Relaxed crystal structures

AgSe3I (Pmna), relaxed in r2SCAN+rVV10:
{"group": "Pmna", "cell": {"a": 14.942, "b": 4.62, "c": 8.257}, "sites": [["Ag", "4g", 0.25, 0.3058, 0.25], ["Se", "4h", 0, 0.3983, 0.2376], ["Se", "8i", 0.1194, 0.3702, 0.6265], ["I", "4e", 0.1619, 0, 0]]}

CuSe3I (Pmna), relaxed in r2SCAN+rVV10:
{"group": "Pmna", "cell": {"a": 14.319, "b": 4.713, "c": 7.889}, "sites": [["Cu", "4g", 0.25, 0.315, 0.25], ["Se", "4h", 0, 0.351, 0.2352], ["Se", "8i", 0.1264, 0.3985, 0.6423], ["I", "4e", 0.1784, 0, 0]]}

Ag3SI (R3), relaxed in r2SCAN+rVV10:
{"group": "R3", "cell": {"a": 6.872, "c": 8.433}, "sites": [["Ag", "9b", 0.204, 0.2766, 0.2967], ["S", "3a", 0, 0, 0.5248], ["I", "3a", 0, 0, -0.0241]]}

AgH (F-43m), relaxed in r2SCAN+rVV10:
{"group": "F-43m", "cell": {"a": 4.469}, "sites": [["Ag", "4a", 0, 0, 0], ["H", "4c", 0.25, 0.25, 0.25]]}

K3SbI (C2/m), relaxed in r2SCAN+rVV10:
{"group": "C2/m", "cell": {"a": 15.197, "b": 5.39, "c": 12.497, "beta": 121.18}, "sites": [["K", "4i", 0.6236, 0, 0.1573], ["K", "4i", 0.6649, 0, 0.863], ["K", "4i", 0.0883, 0, 0.3921], ["Sb", "4i", 0.06, 0, 0.938], ["I", "4i", 0.3237, 0, 0.4055]]}

Cu3TeI (P213), relaxed in r2SCAN+rVV10:
{"group": "P2_13", "cell": {"a": 7.764}, "sites": [["Cu", "12b", 0.1882, 0.0767, 0.4605], ["Te", "4a", 0.1413, 0.1413, 0.1413], ["I", "4a", 0.8466, 0.8466, 0.8466]]}

Ag3TeI (R3), relaxed in r2SCAN+rVV10:
{"group": "R3", "cell": {"a": 7.18, "c": 8.812}, "sites": [["Ag", "9b", 0.2192, 0.2463, 0.2667], ["Te", "3a", 0, 0, 0.5252], ["I", "3a", 0, 0, -0.0385]]}
